Relaxed structures from a DFT study of P on As's site at the coherent twin boundary on (111) in InAs (F-43m)

They can include metastable forms and reference structures, such as a clean host or a free molecule. Learned potentials proposed many of the starting structures, and made any amorphous part.

A guest at one site (As119In120P), relaxed in r2SCAN:
240
Lattice="12.9594 -7.4821 0 0 14.9643 0 0 0 35.287" pbc="T T T"
In 10.803 -3.742 -0.001
In 6.478 3.74 -0.001
In 2.161 11.227 -0.001
As 6.481 -3.741 2.639
As 10.806 -3.744 2.647
As 0 0.001 2.642
As 4.32 0.001 2.642
As 8.641 0 2.639
As 2.16 3.742 2.642
As 6.474 3.738 2.646
As 10.798 3.741 2.638
As 0 7.484 2.639
As 4.32 7.484 2.638
As 8.639 7.482 2.639
As 2.16 11.231 2.646
In 8.642 -4.988 3.52
In 2.161 -1.238 3.533
In 6.482 -1.247 3.519
In 10.802 -1.247 3.52
In 0.008 2.491 3.533
In 4.314 2.491 3.533
In 8.639 2.494 3.52
In 2.161 6.238 3.519
In 6.479 6.235 3.52
In 10.799 6.235 3.519
In 0 9.979 3.52
In 4.321 9.979 3.521
As 8.64 -4.988 6.165
As 2.16 -1.234 6.18
As 6.481 -1.247 6.162
As 10.801 -1.246 6.165
As 0.01 2.489 6.181
As 4.31 2.489 6.18
As 8.638 2.493 6.164
As 2.16 6.238 6.162
As 6.478 6.236 6.165
As 10.798 6.235 6.162
As -0.001 9.979 6.164
As 4.321 9.979 6.165
In 8.641 -2.493 7.049
In 8.639 4.989 7.048
In 2.16 8.732 7.049
In 10.8 -6.236 7.051
In 4.321 -2.491 7.05
In 2.16 1.248 7.114
In 6.479 1.247 7.051
In 10.8 1.249 7.051
In 0.002 4.989 7.05
In 4.318 4.989 7.051
In 6.48 8.73 7.052
In -0.001 12.473 7.051
As 10.817 -6.235 9.704
As 4.31 -2.477 9.704
As 8.642 -2.495 9.703
P 2.159 1.248 9.702
As 6.461 1.247 9.704
As 10.799 1.248 9.706
As 0.009 4.973 9.703
As 4.309 4.973 9.704
As 8.636 4.987 9.702
As 2.16 8.733 9.703
As 6.479 8.73 9.706
As 0.008 12.487 9.704
In 8.649 -4.992 10.581
In 10.807 -1.254 10.581
In 2.159 -1.187 10.56
In 6.48 -1.248 10.581
In 0.051 2.465 10.56
In 4.267 2.464 10.56
In 8.628 2.49 10.581
In 2.159 6.238 10.581
In 6.47 6.228 10.581
In 10.796 6.234 10.581
In 0.001 9.988 10.581
In 4.317 9.988 10.582
As 8.641 -4.99 13.225
As 2.16 -1.236 13.209
As 6.479 -1.247 13.226
As 10.802 -1.247 13.225
As 0.008 2.489 13.208
As 4.31 2.489 13.209
As 8.638 2.492 13.225
As 12.958 2.497 13.225
As 2.16 6.235 13.226
As 6.477 6.235 13.225
As 10.799 6.235 13.226
As 4.32 9.979 13.225
In 6.481 -3.741 14.106
In 10.806 -3.745 14.094
In 0.001 0.001 14.105
In 4.317 0.001 14.106
In 8.639 -0.003 14.106
In 2.159 3.738 14.105
In 6.471 3.736 14.094
In 10.796 3.742 14.106
In 0.001 7.484 14.106
In 4.317 7.484 14.106
In 8.638 7.48 14.106
In 2.159 11.232 14.094
As 10.803 -3.744 16.742
As 6.476 3.738 16.742
As 2.16 11.227 16.742
As 6.481 -3.742 16.752
As 0 0 16.75
As 4.319 -0.001 16.751
As 8.64 -0.001 16.751
As 2.16 3.74 16.75
As 10.798 3.74 16.751
As 0 7.483 16.751
As 4.319 7.483 16.751
As 8.638 7.481 16.751
In 10.799 -6.236 17.631
In 4.319 -2.495 17.631
In 8.643 -2.497 17.629
In 2.159 1.246 17.632
In 6.479 1.246 17.631
In 10.799 1.246 17.633
In -0.001 4.987 17.631
In 4.319 4.987 17.631
In 8.635 4.985 17.629
In 2.159 8.733 17.629
In 6.479 8.728 17.633
In -0.001 12.469 17.631
As 10.8 -6.236 20.277
As 4.32 -2.495 20.277
As 8.641 -2.496 20.275
As 2.16 1.246 20.278
As 6.48 1.246 20.277
As 10.8 1.246 20.279
As 0 4.987 20.277
As 4.32 4.987 20.277
As 8.638 4.986 20.275
As 2.16 8.73 20.275
As 6.48 8.728 20.279
As 0 12.469 20.277
In 8.64 -4.989 21.159
In 6.48 -1.249 21.157
In 10.799 -1.249 21.159
In 0 2.493 21.159
In 4.32 2.493 21.159
In 8.639 2.493 21.159
In 2.16 6.235 21.157
In 6.479 6.233 21.159
In 10.798 6.233 21.157
In 0 9.975 21.159
In 4.319 9.975 21.16
In 2.159 13.716 21.159
As 8.64 -4.989 23.804
As 2.16 -1.248 23.804
As 6.48 -1.249 23.802
As 10.8 -1.248 23.804
As 0 2.493 23.804
As 4.32 2.493 23.804
As 8.64 2.493 23.804
As 2.16 6.234 23.802
As 6.48 6.234 23.804
As 10.799 6.234 23.802
As 0 9.975 23.804
As 4.32 9.975 23.804
In 6.48 -3.742 24.691
In 10.799 -3.743 24.691
In 4.32 -0.002 24.691
In 8.639 -0.002 24.691
In 2.16 3.74 24.691
In 6.479 3.739 24.691
In 10.799 3.74 24.691
In 0 7.481 24.691
In 4.319 7.48 24.691
In 8.64 7.48 24.691
In 2.16 11.222 24.691
In -0.001 14.963 24.691
As 6.481 -3.742 27.346
As 10.8 -3.742 27.346
As 0 -0.001 27.346
As 4.321 -0.001 27.346
As 8.64 -0.001 27.346
As 2.161 3.741 27.346
As 6.48 3.74 27.346
As 10.8 3.74 27.346
As 0.001 7.481 27.346
As 4.32 7.481 27.346
As 8.64 7.481 27.346
As 2.161 11.223 27.346
In 8.641 -4.989 28.227
In 2.161 -1.247 28.227
In 6.481 -1.248 28.228
In 10.801 -1.248 28.227
In 0.001 2.493 28.227
In 4.321 2.493 28.227
In 8.641 2.493 28.227
In 2.161 6.235 28.228
In 6.481 6.235 28.227
In 10.8 6.234 28.228
In 0.001 9.976 28.227
In 4.321 9.976 28.227
As 8.641 -4.989 30.872
As 2.161 -1.248 30.872
As 6.481 -1.248 30.874
As 10.8 -1.248 30.872
As 0.001 2.493 30.872
As 4.32 2.494 30.872
As 8.64 2.493 30.872
As 2.161 6.236 30.873
As 6.48 6.235 30.872
As 10.8 6.234 30.874
As 0.001 9.976 30.872
As 4.321 9.976 30.872
In 10.801 -6.235 31.754
In 4.321 -2.494 31.754
In 8.642 -2.495 31.755
In 2.161 1.247 31.753
In 6.481 1.247 31.754
In 10.801 1.247 31.753
In 0.001 4.988 31.754
In 4.321 4.988 31.754
In 8.639 4.987 31.755
In 2.161 8.73 31.755
In 6.481 8.729 31.753
In 0.001 12.47 31.754
As 10.801 -6.235 34.401
As 4.321 -2.494 34.401
As 8.643 -2.495 34.401
As 2.161 1.247 34.399
As 6.48 1.247 34.4
As 10.8 1.247 34.398
As 0.001 4.988 34.4
As 4.32 4.988 34.4
As 8.638 4.987 34.401
As 2.161 8.732 34.401
As 6.481 8.729 34.398
As 0.001 12.471 34.4
In 6.482 -3.741 35.28
In 0.002 0.001 35.282
In 4.32 0.001 35.282
In 8.641 0 35.28
In 2.161 3.741 35.282
In 10.8 3.741 35.28
In 0.001 7.483 35.28
In 4.321 7.483 35.28
In 8.64 7.482 35.28

A guest at one site (As119In120P), relaxed in r2SCAN:
240
Lattice="12.9594 -7.4821 0 0 14.9643 0 0 0 35.287" pbc="T T T"
In 4.321 0.008 0.006
In 2.168 3.737 0.006
In 6.473 3.737 0.006
As 6.481 -3.741 2.639
As 10.8 -3.741 2.639
As 0.001 0.001 2.638
As 8.638 0.002 2.638
As 10.8 3.741 2.639
As 0.001 7.483 2.639
As 4.32 7.481 2.638
As 8.639 7.483 2.64
As 2.16 11.224 2.639
As 4.32 0.013 2.655
As 2.171 3.735 2.655
As 6.468 3.735 2.655
In 8.64 -4.988 3.522
In 2.162 -1.247 3.519
In 6.478 -1.246 3.519
In 10.799 -1.246 3.516
In 0.001 2.496 3.52
In 8.639 2.497 3.52
In 2.16 6.234 3.519
In 6.481 6.234 3.52
In 10.801 6.236 3.517
In 0 9.977 3.521
In 4.32 9.975 3.516
In 4.32 2.495 3.586
As 8.639 -4.987 6.166
As 2.168 -1.23 6.162
As 6.471 -1.23 6.162
As 10.797 -1.245 6.16
As 0.018 2.494 6.163
P 4.32 2.495 6.165
As 8.621 2.494 6.163
As 2.17 6.22 6.162
As 6.469 6.22 6.163
As 10.802 6.237 6.161
As 0 9.977 6.166
As 4.319 9.974 6.16
In 10.81 -6.231 7.047
In 4.32 -2.494 7.043
In 8.633 -2.485 7.047
In 2.212 1.278 7.028
In 6.428 1.278 7.028
In 10.79 1.251 7.047
In 4.32 4.929 7.028
In -0.001 4.99 7.043
In 8.641 4.99 7.043
In 2.163 8.719 7.047
In 6.477 8.72 7.046
In 0.008 12.479 7.047
As 10.801 -6.233 9.701
As 8.636 -2.492 9.7
As 12.957 -2.492 9.697
As 10.796 1.249 9.7
As 2.169 1.254 9.686
As 6.469 1.254 9.686
As 4.319 4.977 9.686
As 8.641 4.991 9.697
As 2.159 8.727 9.7
As 6.479 8.728 9.7
As 0.001 12.472 9.701
As 4.319 12.469 9.697
In 8.638 -4.987 10.579
In 2.162 -1.241 10.573
In 6.475 -1.241 10.573
In 10.797 -1.246 10.58
In 0.005 2.495 10.573
In 4.319 2.495 10.594
In 8.632 2.495 10.573
In 12.958 2.494 10.579
In 2.162 6.23 10.573
In 6.475 6.231 10.573
In 10.8 6.236 10.581
In 4.318 9.975 10.58
As 8.639 -4.987 13.223
As 2.16 -1.244 13.219
As 6.479 -1.244 13.219
As 10.799 -1.246 13.224
As 0.002 2.494 13.219
As 4.319 2.495 13.234
As 8.637 2.494 13.219
As 2.161 6.234 13.219
As 6.477 6.234 13.22
As 10.799 6.236 13.225
As -0.001 9.977 13.223
As 4.319 9.977 13.224
In 6.479 -3.738 14.102
In 10.801 -3.742 14.102
In 0 0.001 14.105
In 4.319 -0.001 14.107
In 8.638 0.001 14.104
In 2.157 3.743 14.108
In 6.481 3.743 14.108
In 10.797 3.74 14.103
In 0.001 7.482 14.102
In 4.319 7.482 14.104
In 8.637 7.482 14.103
In 2.159 11.226 14.102
As 6.479 -3.74 16.749
As 10.8 -3.741 16.749
As 8.639 0 16.75
As 10.798 3.741 16.749
As 0 7.482 16.749
As 8.639 7.482 16.749
As 2.16 11.224 16.749
As 0 0 16.751
As 4.319 0 16.753
As 2.159 3.742 16.753
As 6.48 3.742 16.753
As 4.32 7.482 16.75
In 10.798 -6.235 17.631
In 4.319 -2.495 17.633
In 8.639 -2.494 17.631
In 12.958 -2.494 17.634
In 2.159 1.247 17.634
In 6.479 1.247 17.633
In 10.799 1.247 17.631
In 4.319 4.989 17.634
In 8.64 4.989 17.634
In 2.159 8.73 17.631
In 6.479 8.73 17.631
In -0.001 12.47 17.631
As 10.799 -6.235 20.278
As 4.32 -2.495 20.279
As 8.64 -2.494 20.277
As 2.16 1.247 20.279
As 6.48 1.247 20.279
As 10.799 1.247 20.277
As -0.001 4.988 20.279
As 4.32 4.988 20.279
As 8.64 4.988 20.28
As 2.16 8.729 20.277
As 6.48 8.729 20.278
As 0 12.47 20.278
In 8.639 -4.988 21.16
In 2.159 -1.248 21.16
In 6.48 -1.248 21.16
In 10.798 -1.247 21.16
In -0.001 2.494 21.16
In 4.319 2.494 21.161
In 8.639 2.494 21.16
In 2.159 6.235 21.16
In 6.479 6.235 21.16
In 10.8 6.235 21.16
In -0.001 9.976 21.16
In 4.319 9.975 21.16
As 8.64 -4.989 23.805
As 2.16 -1.248 23.805
As 6.48 -1.247 23.805
As 10.799 -1.247 23.805
As 0 2.493 23.805
As 4.32 2.493 23.806
As 8.64 2.493 23.805
As 2.16 6.235 23.805
As 6.48 6.235 23.805
As 10.8 6.235 23.805
As 0 9.976 23.805
As 4.32 9.975 23.805
In 6.479 -3.742 24.692
In 10.799 -3.742 24.692
In 0 -0.001 24.694
In 4.32 -0.001 24.692
In 8.64 -0.001 24.693
In 2.16 3.74 24.692
In 6.48 3.74 24.692
In 10.799 3.74 24.692
In 0 7.481 24.692
In 4.32 7.482 24.693
In 8.639 7.481 24.692
In 2.16 11.222 24.692
As 6.481 -3.741 27.347
As 10.801 -3.742 27.347
As 0 -0.001 27.349
As 4.321 -0.001 27.347
As 8.642 -0.001 27.348
As 2.161 3.74 27.347
As 6.481 3.741 27.347
As 10.8 3.74 27.347
As 0.001 7.482 27.347
As 4.321 7.482 27.348
As 8.64 7.481 27.347
As 2.161 11.223 27.347
In 8.641 -4.988 28.228
In 2.161 -1.247 28.229
In 6.481 -1.247 28.229
In 10.802 -1.248 28.229
In 0.002 2.494 28.229
In 4.321 2.494 28.228
In 8.641 2.494 28.229
In 2.161 6.235 28.229
In 6.481 6.235 28.229
In 10.8 6.234 28.23
In 0.001 9.976 28.227
In 4.321 9.977 28.229
As 8.641 -4.989 30.872
As 2.161 -1.247 30.874
As 6.481 -1.247 30.874
As 10.803 -1.249 30.875
As 0.001 2.493 30.874
As 4.321 2.493 30.873
As 8.64 2.493 30.874
As 2.161 6.234 30.874
As 6.48 6.234 30.874
As 10.798 6.233 30.875
As 0.001 9.976 30.872
As 4.321 9.979 30.875
In 10.8 -6.236 31.754
In 4.321 -2.491 31.759
In 8.642 -2.494 31.753
In 2.162 1.247 31.756
In 6.481 1.247 31.755
In 10.801 1.246 31.754
In 0.004 4.986 31.76
In 4.321 4.987 31.755
In 8.638 4.986 31.76
In 2.162 8.729 31.753
In 6.481 8.73 31.754
In 0.001 12.47 31.754
As 10.799 -6.236 34.399
As 4.321 -2.487 34.407
As 8.642 -2.494 34.399
As 2.161 1.247 34.402
As 6.48 1.247 34.401
As 10.801 1.246 34.399
As 0.007 4.985 34.407
As 4.32 4.988 34.402
As 8.634 4.985 34.407
As 2.161 8.73 34.399
As 6.48 8.73 34.399
As 0 12.47 34.399
In 6.481 -3.74 35.281
In 10.802 -3.742 35.28
In 0 0 35.281
In 8.641 0 35.281
In 10.8 3.74 35.281
In 0.002 7.482 35.281
In 4.321 7.483 35.28
In 8.639 7.482 35.281
In 2.161 11.225 35.28

A guest at one site (As119In120P), relaxed in r2SCAN:
240
Lattice="12.9594 -7.4821 0 0 14.9643 0 0 0 35.287" pbc="T T T"
As 6.479 -3.738 2.64
As 10.801 -3.741 2.64
As -0.001 0.001 2.639
As 4.319 0 2.639
As 8.64 0.001 2.639
As 2.159 3.742 2.639
As 6.48 3.742 2.639
As 10.798 3.741 2.64
As 0.001 7.482 2.64
As 4.32 7.483 2.639
As 8.638 7.482 2.64
As 2.159 11.226 2.64
In 8.64 -4.987 3.519
In 2.16 -1.244 3.524
In 6.48 -1.244 3.523
In 10.8 -1.246 3.52
In 0.002 2.494 3.523
In 4.32 2.495 3.517
In 8.638 2.494 3.523
In 2.162 6.236 3.524
In 6.478 6.236 3.523
In 10.799 6.236 3.52
In 0 9.977 3.52
In 4.32 9.978 3.52
As 8.639 -4.987 6.164
As 2.16 -1.242 6.169
As 6.479 -1.242 6.169
As 10.8 -1.246 6.164
As 0.003 2.493 6.169
As 4.32 2.495 6.162
As 8.635 2.493 6.169
As 2.163 6.234 6.169
As 6.476 6.234 6.169
As 10.799 6.236 6.164
As 0 9.977 6.164
As 4.32 9.978 6.164
In 10.8 -6.234 7.051
In 4.32 -2.492 7.051
In 8.639 -2.492 7.051
In 10.799 1.249 7.051
In 2.166 1.252 7.062
In 6.473 1.252 7.062
In 0 4.989 7.051
In 4.32 4.982 7.062
In 8.639 4.989 7.051
In 2.16 8.73 7.05
In 6.48 8.73 7.05
In 0 12.472 7.05
As 10.799 -6.235 9.705
As 4.32 -2.492 9.705
As 8.639 -2.493 9.705
As 10.799 1.247 9.705
As 2.17 1.253 9.719
As 6.468 1.254 9.719
As 0.001 4.988 9.705
As 4.319 4.976 9.719
As 8.637 4.988 9.705
As 2.16 8.73 9.705
As 6.479 8.73 9.705
As -0.001 12.471 9.704
In 8.639 -4.988 10.586
In 2.158 -1.246 10.585
In 6.48 -1.245 10.585
In 10.8 -1.248 10.583
In 0 2.493 10.584
In 4.319 2.494 10.648
In 8.638 2.492 10.584
In 2.161 6.236 10.585
In 6.477 6.236 10.584
In 10.797 6.234 10.583
In 0 9.977 10.586
In 4.319 9.978 10.584
As 8.64 -4.988 13.23
As 2.17 -1.232 13.228
As 6.471 -1.232 13.228
As 10.802 -1.248 13.228
As 0.018 2.494 13.228
P 4.32 2.494 13.227
As 8.622 2.494 13.228
As 2.169 6.219 13.229
As 6.471 6.219 13.228
As 10.797 6.234 13.228
As 0 9.976 13.23
As 4.32 9.979 13.228
In 6.478 -3.731 14.106
In 10.81 -3.744 14.107
In 8.64 -0.001 14.105
In 4.32 0.06 14.085
In 2.211 3.71 14.085
In 6.428 3.711 14.086
In 10.789 3.738 14.106
In 0.008 7.475 14.106
In 4.32 7.483 14.105
In 8.631 7.475 14.106
In 2.162 11.233 14.107
In -0.001 14.963 14.105
As 4.32 0.01 16.735
As 2.17 3.735 16.735
As 6.471 3.735 16.735
As 6.482 -3.74 16.751
As 10.802 -3.744 16.751
As 0.001 -0.001 16.751
As 8.64 0 16.751
As 10.799 3.738 16.751
As 0.003 7.481 16.751
As 4.32 7.48 16.751
As 8.638 7.481 16.751
As 2.16 11.224 16.752
In 4.321 -2.487 17.62
In 8.642 -2.494 17.632
In 2.162 1.247 17.632
In 6.478 1.247 17.632
In 10.8 1.244 17.632
In 0.008 4.982 17.62
In 4.32 4.985 17.632
In 8.633 4.983 17.62
In 12.958 4.988 17.632
In 2.162 8.729 17.632
In 6.478 8.729 17.632
In 10.8 8.726 17.632
As 4.321 -2.491 20.269
As 8.642 -2.496 20.277
As 2.161 1.245 20.277
As 6.48 1.246 20.277
As 10.801 1.245 20.278
As 0.005 4.984 20.269
As 4.321 4.986 20.277
As 8.637 4.984 20.268
As 2.161 8.728 20.278
As 6.48 8.729 20.277
As 10.8 8.727 20.277
As 0 12.468 20.277
In 8.64 -4.99 21.159
In 10.804 -1.251 21.155
In 6.48 -1.249 21.157
In 0.001 2.492 21.157
In 4.32 2.492 21.159
In 8.64 2.492 21.157
In 2.161 6.233 21.157
In 6.481 6.233 21.157
In 10.796 6.231 21.155
In 0.001 9.974 21.159
In 4.321 9.979 21.155
In 2.161 13.715 21.157
As 8.641 -4.99 23.803
As 2.161 -1.249 23.802
As 6.481 -1.249 23.802
As 10.802 -1.25 23.8
As 0.001 2.492 23.802
As 4.321 2.492 23.803
As 8.64 2.493 23.802
As 2.161 6.233 23.802
As 6.481 6.233 23.802
As 10.799 6.232 23.8
As 0.001 9.974 23.803
As 4.321 9.976 23.8
In 6.48 -3.743 24.69
In 10.8 -3.743 24.69
In 4.32 -0.002 24.69
In 8.641 -0.002 24.687
In 2.16 3.739 24.69
In 6.48 3.739 24.69
In 10.8 3.739 24.69
In 0.001 7.48 24.69
In 4.32 7.481 24.687
In 8.64 7.48 24.69
In 2.161 11.221 24.69
In -0.001 14.962 24.687
As 6.481 -3.742 27.344
As 10.8 -3.742 27.344
As 0.001 -0.001 27.343
As 4.321 -0.001 27.345
As 8.641 -0.001 27.343
As 2.161 3.74 27.345
As 6.481 3.74 27.344
As 10.8 3.74 27.344
As 0.001 7.481 27.345
As 4.321 7.481 27.343
As 8.641 7.481 27.344
As 2.161 11.222 27.345
In 8.641 -4.989 28.226
In 2.161 -1.248 28.225
In 6.481 -1.248 28.225
In 10.801 -1.248 28.226
In 0.001 2.493 28.225
In 4.321 2.493 28.226
In 8.641 2.493 28.225
In 2.162 6.235 28.225
In 6.481 6.235 28.225
In 10.801 6.234 28.226
In 0.001 9.975 28.226
In 4.321 9.975 28.226
As 8.64 -4.989 30.871
As 2.16 -1.248 30.871
As 6.48 -1.248 30.871
As 10.8 -1.247 30.871
As 0 2.493 30.87
As 4.32 2.494 30.871
As 8.64 2.493 30.871
As 2.16 6.235 30.871
As 6.48 6.235 30.87
As 10.8 6.235 30.871
As 0 9.976 30.871
As 4.32 9.976 30.871
In 10.8 -6.235 31.753
In 4.321 -2.494 31.752
In 8.64 -2.494 31.753
In 2.161 1.247 31.752
In 6.48 1.247 31.752
In 10.8 1.247 31.753
In 0.001 4.988 31.752
In 4.321 4.988 31.752
In 8.64 4.988 31.751
In 2.161 8.729 31.753
In 6.48 8.729 31.753
In 0.001 12.47 31.753
As 10.799 -6.235 34.399
As 4.32 -2.494 34.398
As 8.64 -2.494 34.399
As 2.16 1.247 34.398
As 6.48 1.247 34.398
As 10.8 1.247 34.399
As 0 4.988 34.398
As 4.32 4.988 34.398
As 8.64 4.988 34.398
As 2.16 8.73 34.399
As 6.48 8.73 34.399
As -0.001 12.47 34.399
In 6.48 -3.74 35.281
In 10.801 -3.741 35.281
In 0 0.001 35.28
In 4.32 0 35.28
In 8.64 0.001 35.28
In 2.16 3.742 35.28
In 6.48 3.742 35.28
In 10.799 3.741 35.281
In 0.001 7.482 35.281
In 4.32 7.483 35.28
In 8.639 7.482 35.281
In 2.16 11.225 35.281

A guest at one site (As119In120P), relaxed in r2SCAN:
240
Lattice="12.9594 -7.4821 0 0 14.9643 0 0 0 35.287" pbc="T T T"
In 0.001 0 0.057
As 10.81 -3.756 2.637
As 6.478 -3.739 2.637
P 0.001 0.001 2.637
As 4.302 0 2.638
As 8.64 0.001 2.64
As 2.151 3.726 2.638
As 6.483 3.743 2.637
As 10.808 3.758 2.638
As 0.001 7.48 2.637
As 4.32 7.483 2.64
As 8.659 7.482 2.638
As 2.152 11.24 2.637
In 8.64 -4.987 3.514
In 10.803 -1.257 3.516
In 2.109 -1.216 3.495
In 6.471 -1.243 3.516
In 0.001 2.435 3.496
In 4.322 2.496 3.514
In 8.648 2.502 3.516
In 2.159 6.225 3.516
In 6.491 6.239 3.516
In 10.852 6.266 3.496
In 0.001 9.976 3.514
In 4.313 9.984 3.516
As 2.151 -1.241 6.144
As 0.001 2.484 6.144
As 10.81 6.242 6.144
As 8.641 -4.987 6.159
As 6.479 -1.244 6.159
As 10.799 -1.248 6.159
As 4.32 2.495 6.159
As 8.643 2.495 6.16
As 2.162 6.234 6.16
As 6.482 6.238 6.16
As 0.001 9.979 6.159
As 4.319 9.978 6.16
In 10.802 -6.235 7.046
In 4.314 -2.488 7.034
In 8.639 -2.494 7.046
In 2.16 1.247 7.046
In 10.803 1.247 7.045
In 6.481 1.251 7.045
In 0.001 4.981 7.034
In 4.323 4.988 7.046
In 8.649 4.994 7.034
In 2.159 8.729 7.045
In 6.481 8.733 7.045
In 0.001 12.473 7.047
As 10.8 -6.234 9.7
As 4.317 -2.491 9.691
As 8.639 -2.493 9.7
As 2.161 1.248 9.7
As 6.481 1.249 9.699
As 10.801 1.247 9.699
As 0.001 4.985 9.691
As 4.322 4.989 9.7
As 8.644 4.991 9.691
As 2.16 8.729 9.699
As 6.48 8.732 9.699
As 0.001 12.471 9.7
In 8.64 -4.987 10.58
In 2.16 -1.246 10.581
In 6.477 -1.246 10.577
In 10.802 -1.249 10.577
In 0 2.495 10.581
In 4.321 2.495 10.58
In 8.642 2.498 10.577
In 2.159 6.233 10.577
In 6.483 6.236 10.577
In 10.8 6.236 10.581
In 0 9.976 10.58
In 4.319 9.98 10.577
As 8.64 -4.987 13.225
As 2.161 -1.246 13.226
As 6.48 -1.246 13.223
As 10.801 -1.247 13.223
As 0.001 2.495 13.226
As 4.321 2.495 13.225
As 8.641 2.496 13.223
As 2.16 6.235 13.223
As 6.482 6.236 13.223
As 10.8 6.236 13.226
As 0.001 9.977 13.225
As 4.321 9.978 13.223
In 6.48 -3.74 14.106
In 10.8 -3.74 14.106
In 0.001 0.001 14.107
In 4.321 0.001 14.107
In 8.64 0.001 14.103
In 2.161 3.742 14.107
In 6.481 3.742 14.106
In 10.8 3.742 14.107
In 0.001 7.482 14.106
In 4.32 7.483 14.103
In 8.64 7.483 14.107
In 2.161 11.224 14.106
As 8.64 0 16.749
As 4.32 7.482 16.749
As 6.48 -3.741 16.752
As 10.8 -3.741 16.752
As 0.001 0 16.752
As 4.321 0 16.753
As 2.161 3.742 16.753
As 6.48 3.742 16.752
As 10.8 3.741 16.752
As 0.001 7.482 16.752
As 8.64 7.483 16.752
As 2.161 11.223 16.752
In 10.8 -6.235 17.634
In 4.32 -2.494 17.634
In 8.64 -2.493 17.634
In 2.16 1.247 17.634
In 6.481 1.247 17.634
In 10.799 1.247 17.634
In 0 4.988 17.634
In 4.32 4.989 17.634
In 8.64 4.988 17.634
In 2.161 8.729 17.634
In 6.479 8.729 17.634
In 0 12.47 17.634
As 10.8 -6.235 20.28
As 4.32 -2.494 20.28
As 8.64 -2.494 20.28
As 2.16 1.247 20.28
As 6.48 1.247 20.28
As 10.799 1.247 20.28
As 0 4.988 20.28
As 4.32 4.988 20.28
As 8.64 4.988 20.28
As 2.16 8.729 20.28
As 6.479 8.729 20.28
As 0 12.47 20.28
In 8.639 -4.988 21.161
In 2.16 -1.248 21.162
In 6.479 -1.248 21.162
In 10.799 -1.248 21.162
In 0 2.494 21.162
In 4.32 2.494 21.161
In 8.639 2.494 21.162
In 2.159 6.235 21.162
In 6.48 6.235 21.162
In 10.799 6.235 21.162
In 0 9.975 21.161
In 4.32 9.976 21.162
As 8.64 -4.989 23.806
As 2.16 -1.248 23.807
As 6.479 -1.248 23.807
As 10.8 -1.248 23.807
As 0 2.493 23.807
As 4.319 2.493 23.806
As 8.639 2.494 23.807
As 2.159 6.234 23.807
As 6.48 6.234 23.807
As 10.799 6.234 23.807
As 0 9.976 23.806
As 4.32 9.976 23.807
In 6.48 -3.743 24.695
In 10.799 -3.742 24.694
In -0.001 -0.001 24.693
In 4.319 -0.001 24.694
In 8.639 -0.001 24.693
In 2.159 3.74 24.694
In 6.478 3.74 24.695
In 10.799 3.74 24.694
In -0.001 7.482 24.695
In 4.319 7.481 24.693
In 8.639 7.481 24.694
In 2.159 11.222 24.694
As 6.482 -3.743 27.35
As 10.8 -3.742 27.349
As 0 -0.001 27.348
As 4.319 -0.001 27.349
As 8.64 -0.001 27.348
As 2.16 3.74 27.349
As 10.799 3.741 27.349
As 4.32 7.481 27.348
As 8.64 7.481 27.349
As 2.16 11.223 27.349
As 6.477 3.739 27.35
As 0 7.484 27.35
In 8.642 -4.99 28.234
In 2.16 -1.247 28.23
In 6.48 -1.248 28.229
In 10.8 -1.247 28.229
In 0 2.493 28.23
In 4.317 2.492 28.234
In 8.639 2.493 28.229
In 2.16 6.235 28.229
In 6.48 6.234 28.229
In 10.8 6.235 28.23
In 0 9.979 28.234
In 4.321 9.976 28.228
As 8.645 -4.992 30.88
As 2.16 -1.248 30.875
As 6.48 -1.248 30.873
As 10.8 -1.247 30.873
As 0 2.494 30.875
As 4.314 2.49 30.881
As 8.638 2.493 30.873
As 2.159 6.236 30.873
As 6.479 6.234 30.873
As 10.799 6.234 30.875
As 0 9.982 30.88
As 4.321 9.975 30.873
In 10.807 -6.24 31.766
In 4.321 -2.495 31.754
In 8.641 -2.495 31.754
In 2.153 1.243 31.766
In 6.479 1.246 31.754
In 10.8 1.248 31.754
In 0 4.989 31.755
In 4.319 4.987 31.754
In 8.639 4.987 31.755
In 2.16 8.73 31.754
In 6.481 8.728 31.754
In 0 12.478 31.766
As 10.81 -6.241 34.414
As 4.319 -2.493 34.399
As 8.64 -2.494 34.4
As 2.149 1.241 34.414
As 6.48 1.247 34.4
As 10.8 1.247 34.399
As 0 4.987 34.399
As 4.32 4.988 34.4
As 8.641 4.989 34.399
As 2.16 8.729 34.4
As 6.48 8.729 34.399
As 0 12.483 34.414
In 6.479 -3.74 35.278
In 10.799 -3.742 35.28
In 4.319 0.002 35.28
In 8.64 0 35.281
In 2.162 3.74 35.28
In 6.481 3.742 35.278
In 10.802 3.741 35.28
In 0.001 7.481 35.278
In 4.32 7.482 35.281
In 8.641 7.484 35.28
In 2.158 11.223 35.28
